Relaxed structures: amorphous Si35Ta33Y32 oxide

A learned potential made each cell by melting and quenching, and set its density. DFT then relaxed only the atoms.

A cell of the glass (O54Si9Ta9Y9), relaxed in r2SCAN:
81
Lattice="10.4245 0 0 0 10.4245 0 0 0 10.4245" pbc="T T T"
O 1.492 3.402 0.048
O 7.411 9.781 0.078
Y 4.001 3.513 0.163
O 3.014 9.321 0.549
Ta 4.677 0.204 0.84
O 2.8 5.355 0.848
O 0.223 5.813 0.842
O 5.703 1.766 0.957
O 7.946 4.4 1.108
Si 1.348 4.688 1.104
O 0.158 9.104 1.052
Ta 8.702 8.908 1.223
O 3.181 1.246 1.364
Ta 1.566 10.366 1.372
Y 3.73 7.47 1.599
O 8.223 7.369 2.028
O 4.7 3.839 2.195
O 5.125 9.376 2.189
O 0.714 1.256 2.516
Y 6.774 2.966 2.528
O 0.959 4.069 2.587
O 8.699 10.178 2.64
Y 9.278 5.594 2.77
O 2.029 8.954 2.921
O 8.905 3.332 3.271
O 3.649 6.141 3.293
Si 4.314 4.729 3.485
O 6.913 1.183 3.819
Ta 0.16 2.632 3.765
O 0.228 7.098 3.954
Si 8.266 0.344 4.098
O 5.844 4.855 4.104
Si 1.299 8.307 4.218
O 4.146 1.091 4.398
Y 5.521 9.717 4.478
O 3.441 3.813 4.564
O 7.949 6.132 4.736
O 5.718 7.565 4.721
O 9.477 1.218 4.775
O 1.625 1.867 4.971
Si 3.217 2.2 5.018
O 7.798 9.531 5.03
Si 6.343 6.133 5.093
O 0.424 9.298 5.165
O 2.53 7.9 5.277
O 0.087 3.876 5.363
Y 9.147 7.752 5.625
O 3.563 2.481 6.611
O 5.818 5.652 6.583
Y 0.187 0.478 6.668
O 4.601 9.774 6.655
Y 3.515 4.774 6.944
Ta 2.888 8.52 7.015
O 8.46 3.066 7.07
O 9.599 6.031 7.091
Ta 10.121 4.204 7.173
O 2.362 0.006 7.373
O 9.394 9.082 7.416
O 5.936 1.841 7.509
O 3.978 7.115 7.629
Ta 4.235 0.912 7.714
O 1.46 4.877 7.737
Si 7.463 2.185 8.007
O 0.55 2.352 8.037
O 1.479 7.969 8.032
O 6.685 8.091 8.012
O 8.165 0.724 8.188
Ta 5.623 6.454 8.667
Ta 7.968 9.241 8.668
O 4.578 4.756 8.833
O 3.076 2.08 9.053
Y 0.135 6.609 9.08
O 9.51 4.493 9.207
O 4.789 0.068 9.318
O 7.196 5.616 9.29
Si 1.456 2.158 9.375
O 7.327 2.987 9.421
O 9.004 8.035 9.765
Si 8.046 4.374 9.915
O 0.983 0.818 10.145
O 5.04 7.138 10.263

A cell of the glass (O54Si9Ta9Y9), relaxed in r2SCAN:
81
Lattice="10.4245 0 0 0 10.4245 0 0 0 10.4245" pbc="T T T"
Y 7.38 3.642 0.085
O 0.241 7.419 0.285
O 9.758 4.309 0.455
Ta 1.043 3.764 0.653
Si 5.901 6.814 0.668
O 6.006 5.218 0.874
O 0.701 10.013 0.922
O 5.736 9.622 0.964
O 4.413 7.158 1.207
Si 4.079 2.126 1.318
O 8.503 9.616 1.314
O 3.167 3.475 1.355
Y 3.634 9.323 1.4
Ta 9.688 0.765 1.546
O 1.629 5.46 1.532
O 0.57 2.224 1.573
O 7.131 7.487 1.642
O 5.626 2.667 1.674
Si 0.794 6.843 1.768
Si 7.012 9.181 1.782
O 8.062 1.894 1.859
O 1.73 8.03 2.333
O 3.672 1.065 2.475
Y 4.145 5.231 2.496
Si 6.895 2.633 2.767
O 9.981 6.757 2.787
O 7.424 4.136 2.902
O 6.802 9.645 3.316
O 10.077 0.408 3.44
Y 7.938 6.158 3.567
O 3.947 8.994 3.637
O 5.681 6.525 3.81
Y 0.308 8.738 3.989
O 6.322 1.95 4.103
O 3.1 6.275 4.29
O 4.043 3.792 4.413
O 1.618 2.529 4.476
O 8.572 8.222 4.523
Y 3.607 1.51 4.594
Ta 4.407 7.674 4.789
Si 7.333 9.215 4.781
O 8.966 2.284 5.107
O 1.728 0.043 5.2
Ta 0.301 1.535 5.257
O 9.377 5.629 5.486
O 6.094 8.496 5.558
O 7.628 0.074 5.688
Ta 3.347 4.9 5.792
Ta 7.171 1.964 5.911
O 0.693 7.808 5.958
O 7.113 3.919 6.225
O 1.523 5.34 6.243
Si 0.241 6.296 6.318
O 5.267 1.642 6.512
O 4.577 6.051 6.483
O 3.671 8.485 6.479
O 10.216 0.171 6.807
O 0.646 2.564 6.937
Ta 8.168 5.211 7.093
O 7.315 6.774 7.131
O 3.197 3.523 7.211
Y 1.827 9.439 7.218
O 7.964 1.691 7.674
Y 5.62 8.175 7.734
O 9.947 6.215 7.792
O 2.688 1.185 7.934
Si 1.95 2.673 7.852
Ta 8.994 0.236 8.283
O 7.863 9.189 8.371
Ta 4.716 1.44 8.487
O 5.251 10.162 8.526
O 8.027 4.974 8.94
O 0 9.111 8.887
O 5.947 2.615 9.19
O 1.582 3.29 9.316
Y 8.68 7.351 9.281
O 6.365 7.258 9.618
O 2.452 8.849 9.76
O 9.345 1.056 9.954
Si 0.924 8.877 10.211
O 3.913 1.337 10.348

A cell of the glass (O52Si10Ta8Y8), relaxed in r2SCAN:
78
Lattice="10.2922 0 0 0 10.2922 0 0 0 10.2922" pbc="T T T"
O 8.968 4.671 0.127
Ta 2.764 3.112 0.242
Ta 2.996 6.944 0.161
Si 8.813 3.093 0.436
O 2.962 8.831 0.527
O 3.081 1.325 0.785
Si 6.096 4.024 0.779
O 4.736 6.84 0.931
Y 7.252 8.944 0.985
O 7.275 2.884 1.058
O 4.735 3.254 1.087
Y 10.035 6.445 1.096
O 5.295 10.116 1.613
Ta 10.05 0.009 1.681
O 9.799 2.647 1.725
O 1.98 6.614 1.74
O 9.638 8.504 1.715
O 6.48 5.157 1.86
Ta 3.387 10.079 1.894
O 8.2 0.457 2.029
O 2 3.476 2.193
Si 5.654 6.505 2.253
O 1.417 0.213 2.502
O 6.661 7.669 2.573
Y 6.135 1.567 2.697
Si 0.452 3.545 2.743
O 10.217 5.039 2.978
O 4.004 1.036 3.437
O 4.652 6.095 3.463
O 3.339 8.768 3.504
Y 2.502 6.723 3.956
O 5.327 3.382 4.097
O 0.562 2.782 4.229
Y 3.143 2.834 4.293
O 6.383 0.289 4.529
O 0.441 7.524 4.818
O 7.285 5.476 5.023
O 8.631 1.574 5.128
O 3.021 4.806 5.132
Ta 5.491 5.035 5.063
Y 4.346 9.891 5.07
O 0.689 0.339 5.197
Si 10.229 1.779 5.406
O 8.5 9.24 5.44
Si 7.64 0.319 5.553
Y 9.357 5.796 5.758
O 4.561 6.881 5.949
Ta 0.054 8.997 6.03
O 3.532 1.497 6.172
O 0.244 2.44 6.841
O 5.206 4.418 6.759
O 7.005 0.586 7.016
O 1.198 5.753 7.127
O 1.599 8.417 7.133
O 5.166 9.042 7.141
O 9.615 7.484 7.303
Si 5.007 7.423 7.411
Y 3.222 4.926 7.492
O 8.628 5.035 7.627
O 9.817 10.235 7.553
Si 3.448 1.505 7.814
O 6.43 6.868 7.934
Si 0.853 7.147 7.874
Si 6.007 10.176 8.087
O 2.058 0.814 8.251
O 4.787 0.867 8.448
O 3.839 6.99 8.482
Ta 0.214 1.335 8.568
O 3.417 2.968 8.552
Ta 7.632 5.788 8.944
O 6.692 9.515 9.315
O 8.933 2.182 9.418
O 1.092 7.054 9.49
O 6.28 4.594 9.576
O 1.12 2.825 9.782
O 2.927 5.013 10.031
O 8.251 7.109 10.128
O 0.132 0.188 10.201

A cell of the glass (O54Si9Ta9Y9), relaxed in r2SCAN:
81
Lattice="10.4245 0 0 0 10.4245 0 0 0 10.4245" pbc="T T T"
Si 1.541 0.183 0.128
O 2.54 1.468 0.055
O 5.902 1.017 0.249
O 6.78 3.345 0.197
Si 2.44 7.555 0.22
Ta 10.371 4.942 0.382
O 8.656 6.192 0.567
O 9.771 3.274 0.805
Ta 3.032 3.225 0.932
Y 9.22 0.953 1.299
Si 6.199 2.263 1.26
Y 7.476 8.11 1.575
O 0.9 0.249 1.683
O 2.769 7.387 1.835
O 4.838 2.789 1.937
O 0.536 5.572 2.041
O 3.043 4.697 2.164
O 7.37 1.971 2.325
O 5.413 8.481 2.258
O 2.32 2.319 2.521
O 8.685 9.625 2.653
O 7.75 6.621 2.989
Ta 1.648 0.759 3.43
Ta 1.836 5.958 3.391
Ta 3.981 8.249 3.353
O 3.158 10.098 3.388
O 9.688 1.493 3.57
O 8.546 4.32 4.029
O 4.2 6.294 4.018
Y 4.218 3.799 4.171
O 2.112 7.674 4.21
Ta 8.135 2.509 4.253
O 0.628 9.763 4.292
O 0.113 6.024 4.458
O 2.179 4.543 4.616
Ta 8.566 6.317 4.552
Ta 9.127 9.953 4.6
O 7.502 0.615 4.906
O 6.302 2.982 4.912
O 8.756 8.166 5.029
O 1.446 1.847 5.06
O 4.718 8.569 5.104
O 6.731 6.216 5.444
O 3.984 1.955 5.619
Y 0.368 3.973 5.827
O 8.75 2.784 6.039
Ta 4.801 6.775 6.003
Y 1.644 8.672 6.166
Si 2.52 1.692 6.33
Y 5.917 1.167 6.376
O 4.653 4.868 6.394
O 9.672 10.245 6.414
O 9.003 5.566 6.504
Y 7.061 4.363 6.593
O 3.087 6.971 6.787
O 2.471 0.174 6.861
O 2.109 3.008 7.201
O 0.853 5.376 7.417
O 0.154 7.804 7.503
Si 9.893 6.299 7.737
O 5.518 7.367 7.73
O 6.046 2.801 7.954
O 6.945 0.158 8.128
Y 2.81 4.979 8.134
Y 9.213 9.464 8.329
O 8.455 7.256 8.445
O 6.83 5.022 8.799
O 9.414 5.203 8.995
Si 5.928 3.705 9.294
Si 5.242 7.656 9.289
Si 7.886 6.152 9.537
O 5.285 9.231 9.637
O 4.36 3.891 9.739
Si 6.489 10.316 9.659
O 0.118 0.22 9.753
O 3.787 7.056 9.753
O 1.222 6.666 10.113
O 6.503 7.039 10.146
O 1.745 4.129 10.251
O 2.275 9.167 10.362
O 7.889 9.815 10.369

A cell of the glass (O54Si9Ta9Y9), relaxed in r2SCAN:
81
Lattice="10.4245 0 0 0 10.4245 0 0 0 10.4245" pbc="T T T"
Y 5.74 2.594 0.057
O 0.508 0.796 0.258
O 1.293 3.338 0.505
Ta 8.431 5.102 0.47
O 2.325 6.095 0.472
Y 6.702 9.64 0.518
Si 1.756 1.828 0.58
Y 3.645 7.656 0.931
O 10.411 8.429 1.067
Ta 1.083 5.049 1.319
O 7.224 1.22 1.408
O 4.877 4.234 1.435
O 2.554 1.464 1.904
O 9.654 4.441 1.898
O 7.312 5.358 1.996
O 4.897 9.195 1.96
Si 5.768 5.232 2.334
O 5.164 6.747 2.418
O 2.167 8.548 2.543
Si 0.624 8.067 2.568
O 0.481 6.469 2.747
O 7.267 9.404 2.713
O 5.132 1.722 2.784
O 1.972 4.385 2.873
Y 3.455 10.279 3.148
Ta 6.843 0.938 3.243
Y 3.693 3.237 3.55
Ta 5.892 8.304 3.635
O 10.154 8.821 3.682
O 5.69 4.512 3.811
O 8.725 0.942 3.967
Y 0.052 4.484 4.189
O 5.679 10.251 4.417
O 6.871 7.06 4.487
O 8.329 4.567 4.631
O 4.182 8.222 4.592
O 3.329 1.267 4.833
O 6.716 2.387 4.876
Si 6.843 4.033 4.905
O 1.294 2.913 5.043
Ta 9.538 10.063 5.015
O 0.976 0.266 5.239
Si 1.89 1.545 5.579
O 7.87 9.204 5.596
O 4.272 3.526 5.764
Y 8.224 6.462 6.147
O 2.036 7.947 6.073
Si 3.676 7.897 6.128
O 0.006 5.471 6.169
Y 5.205 1.47 6.275
O 6.498 4.761 6.318
O 9.85 8.25 6.528
O 4.116 6.402 6.591
O 9.279 0.464 6.811
O 4.14 9.168 7.025
O 2.454 1.641 7.15
Si 0.894 8.11 7.195
Ta 4.71 4.601 7.304
Ta 8.032 9.661 7.5
O 6.553 0.267 7.685
O 7.155 7.762 7.81
Ta 0.054 5.157 8.059
O 8.689 5.359 8.07
O 1.102 9.439 8.15
O 5.259 2.904 8.155
O 0.589 3.274 8.221
O 2.939 4.193 8.15
Si 2.137 2.804 8.29
O 0.919 6.89 8.269
O 5.603 5.675 8.729
Y 3.71 10.104 8.889
Si 6.386 7.036 9.084
O 8.931 9.524 9.325
O 2.635 1.81 9.566
O 5.327 8.13 9.76
Ta 0.411 9.492 9.995
O 5.218 0.533 10.116
O 10.239 5.418 10.113
O 7.643 3.653 10.205
O 7.529 6.775 10.235
O 2.354 9.199 10.31

A cell of the glass (O53Si10Ta9Y7), relaxed in r2SCAN:
79
Lattice="10.319 0 0 0 10.319 0 0 0 10.319" pbc="T T T"
Y 0.504 6.141 0.112
O 5.989 6.871 0.13
O 1.533 2.134 0.325
O 4.743 9.519 0.25
Ta 0.595 0.454 0.417
O 4.227 4.903 0.549
Y 6.908 10.176 0.836
Ta 4.836 2.996 1.287
Ta 3.264 8.746 1.288
O 8.944 0.841 1.413
O 9.052 5.846 1.357
O 6.482 4.207 1.497
Y 8.613 3.43 1.552
O 1.436 4.742 1.792
O 5.9 1.591 1.938
Ta 5.564 6.02 1.856
O 4.389 7.447 2.104
O 1.472 7.871 2.08
O 0.786 0.364 2.332
O 3.468 2.788 2.555
O 3.43 9.875 2.682
Si 8.691 6.101 2.895
O 6.585 9.559 2.901
Si 9.638 0.761 2.957
O 7.135 6.693 2.989
O 4.379 5.109 3.097
Ta 2.456 4.47 3.234
O 9.453 2.301 3.382
O 8.726 4.654 3.563
O 9.674 7.225 3.616
Si 1.047 7.483 3.604
Y 5.071 0.516 3.736
O 1.808 6.119 4.044
O 9.119 10.064 4.059
O 1.484 3.36 4.507
Y 7.647 8.615 4.484
O 6.637 2.124 4.646
O 1.397 8.574 4.758
Y 9.316 3.446 5.353
O 5.567 9.11 5.45
O 1.696 0.768 5.639
O 4.136 1.971 5.646
Si 1.7 9.517 6.028
O 4.308 6.817 6.058
Ta 2.267 2.563 6.18
Ta 5.884 2.62 6.189
O 3.042 4.39 6.327
O 5.583 4.483 6.301
O 8.867 5.26 6.391
Si 4.631 8.346 6.517
O 8.44 7.935 6.634
Si 4.265 5.346 6.75
O 3.211 9.212 6.702
O 0.535 3.12 7.033
O 7.698 2.626 7.117
O 0.615 9.251 7.214
Si 8.509 6.437 7.36
O 8.308 0.137 7.565
O 5.793 1.166 7.602
O 2.543 2.028 8.021
Si 7.394 1.357 8.14
O 7.051 6.336 8.107
O 5.23 8.303 8.061
Ta 9.322 8.979 8.213
O 4.256 5.593 8.349
O 9.611 6.91 8.522
Y 3.933 0.439 8.897
Ta 0.815 2.961 9.046
Si 6.387 7.524 9.011
O 10.153 1.31 9.1
O 1.978 4.672 9.314
O 7.488 8.681 9.345
O 7.327 1.53 9.708
Si 3.32 5.55 9.667
O 9.834 3.976 9.946
O 4.399 2.19 10.048
O 10.021 9.132 9.968
O 2.711 6.971 10.164
O 2.214 9.862 10.247
